Relaxed crystal structures

Ge2As2Se5 (P-3m1), relaxed in r2SCAN+D4:
{"group": "P-3m1", "cell": {"a": 3.848, "c": 15.895}, "sites": [["Ge", "2d", "1/3", "2/3", 0.1054], ["As", "2c", 0, 0, 0.3181], ["Se", "1a", 0, 0, 0], ["Se", "2d", "1/3", "2/3", 0.406], ["Se", "2d", "1/3", "2/3", 0.7929]]}

Sc2GeSe4 (R-3m), relaxed in r2SCAN+D4:
{"group": "R-3m", "cell": {"a": 3.893, "c": 38.14}, "sites": [["Ge", "3a", 0, 0, 0], ["Sc", "6c", 0, 0, 0.4235], ["Se", "6c", 0, 0, 0.1245], ["Se", "6c", 0, 0, 0.2899]]}

HfGeSe3 (R3m), relaxed in r2SCAN+D4:
{"group": "R3m", "cell": {"a": 3.73, "c": 31.854}, "sites": [["Hf", "3a", 0, 0, 0.3858], ["Ge", "3a", 0, 0, 0.1936], ["Se", "3a", 0, 0, 0.0035], ["Se", "3a", 0, 0, 0.7689], ["Se", "3a", 0, 0, 0.5705]]}

Ge2SeCl2 (R3m), relaxed in r2SCAN+D4:
{"group": "R3m", "cell": {"a": 3.766, "c": 32.391}, "sites": [["Ge", "3a", 0, 0, 0.3814], ["Ge", "3a", 0, 0, 0.1934], ["Cl", "3a", 0, 0, 0.0005], ["Cl", "3a", 0, 0, 0.7632], ["Se", "3a", 0, 0, 0.5694]]}

Hf3As2Se9 (P31m), relaxed in r2SCAN+D4:
{"group": "P31m", "cell": {"a": 6.489, "c": 10.561}, "sites": [["Hf", "3c", 0.3336, 0, 0.1517], ["As", "2b", "1/3", "2/3", 0.5719], ["Se", "1a", 0, 0, 0.004], ["Se", "2b", "1/3", "2/3", 0.0049], ["Se", "3c", 0.6675, 0, 0.3006], ["Se", "3c", 0.3689, 0, 0.6911]]}

Pt3As2Se9 (P31m), relaxed in r2SCAN+D4:
{"group": "P31m", "cell": {"a": 6.432, "c": 9.52}, "sites": [["Pt", "3c", 0.3343, 0, 0.1344], ["As", "2b", "1/3", "2/3", 0.534], ["Se", "1a", 0, 0, -0.0029], ["Se", "2b", "1/3", "2/3", -0.0043], ["Se", "3c", 0.6688, 0, 0.2713], ["Se", "3c", 0.3582, 0, 0.6642]]}

Pt3As2Se9 (P31m), relaxed in r2SCAN+D4:
{"group": "P31m", "cell": {"a": 6.397, "c": 10.106}, "sites": [["Pt", "1a", 0, 0, 0.132], ["Pt", "2b", "1/3", "2/3", 0.1299], ["As", "2b", "1/3", "2/3", 0.5601], ["Se", "3c", 0.3314, 0, 0.0001], ["Se", "3c", 0.6653, 0, 0.2616], ["Se", "3c", 0.6434, 0, 0.684]]}

Si6As8Se3 (P31m), relaxed in r2SCAN+D4:
{"group": "P31m", "cell": {"a": 6.356, "c": 11.977}, "sites": [["As", "3c", 0.6674, 0, 0], ["Si", "3c", 0.3339, 0, 0.0897], ["Si", "3c", 0.3347, 0, 0.2858], ["As", "3c", 0.6683, 0, 0.3756], ["As", "2b", "1/3", "2/3", 0.61], ["Se", "3c", 0.351, 0, 0.7133]]}

Ge6As2P6Se3 (P31m), relaxed in r2SCAN+D4:
{"group": "P31m", "cell": {"a": 6.301, "c": 11.669}, "sites": [["P", "3c", 0.6675, 0, 0], ["Ge", "3c", 0.3339, 0, 0.0889], ["Ge", "3c", 0.3345, 0, 0.3001], ["P", "3c", 0.6681, 0, 0.3892], ["As", "2b", "1/3", "2/3", 0.607], ["Se", "3c", 0.345, 0, 0.7124]]}

Si6As8Se3 (P31m), relaxed in r2SCAN+D4:
{"group": "P31m", "cell": {"a": 6.314, "c": 35.828}, "sites": [["As", "3c", 0.3243, 0, 0], ["Si", "2b", "1/3", "2/3", 0.0294], ["As", "1a", 0, 0, 0.0393], ["Si", "2b", "1/3", "2/3", 0.0954], ["Se", "3c", 0.3404, 0, 0.122], ["As", "3c", 0.6771, 0, 0.218], ["Si", "2b", "1/3", "2/3", 0.2471], ["As", "1a", 0, 0, 0.2576], ["Si", "2b", "1/3", "2/3", 0.3131], ["Se", "3c", 0.6592, 0, 0.3398], ["As", "3c", 0.3229, 0, 0.4357], ["Si", "2b", "1/3", "2/3", 0.4649], ["As", "1a", 0, 0, 0.4754], ["Si", "2b", "1/3", "2/3", 0.5309], ["Se", "3c", 0.3405, 0, 0.5575], ["As", "3c", 0.6677, 0, 0.6537], ["Si", "1a", 0, 0, 0.6842], ["Si", "2b", "1/3", "2/3", 0.6838], ["Si", "1a", 0, 0, 0.7497], ["Si", "2b", "1/3", "2/3", 0.7494], ["As", "3c", 0.6661, 0, 0.7798], ["As", "3c", 0.3334, 0, 0.8709], ["As", "1a", 0, 0, 0.9085], ["As", "2b", "1/3", "2/3", 0.9086]]}

Si6As8Se3 (P3m1), relaxed in r2SCAN+D4:
{"group": "P3m1", "cell": {"a": 11.007, "c": 7.842}, "sites": [["Si", "6e", 0.3364, 0.0062, 0.649], ["Si", "6e", 0.332, -0.0032, 0.3513], ["As", "3d", 0.127, 0.873, 0.8057], ["Se", "3d", 0.443, 0.557, 0.7517], ["As", "3d", 0.7758, 0.2242, 0.7918], ["As", "3d", 0.8892, 0.1108, 0.2135], ["Se", "3d", 0.5585, 0.4415, 0.2454], ["As", "3d", 0.2267, 0.7733, 0.2212], ["As", "1a", 0, 0, 0.8771], ["As", "1a", 0, 0, 0.3876], ["As", "1b", "1/3", "2/3", 0.4078], ["As", "1c", "2/3", "1/3", 0.614]]}

Si6As8Se3 (P31m), relaxed in r2SCAN+D4:
{"group": "P31m", "cell": {"a": 6.347, "c": 12.157}, "sites": [["As", "3c", 0.6677, 0, 0], ["Si", "1a", 0, 0, 0.0894], ["Si", "2b", "1/3", "2/3", 0.0881], ["Si", "1a", 0, 0, 0.2821], ["Si", "2b", "1/3", "2/3", 0.2816], ["As", "3c", 0.6669, 0, 0.3706], ["As", "2b", "1/3", "2/3", 0.6156], ["Se", "3c", 0.3515, 0, 0.7179]]}
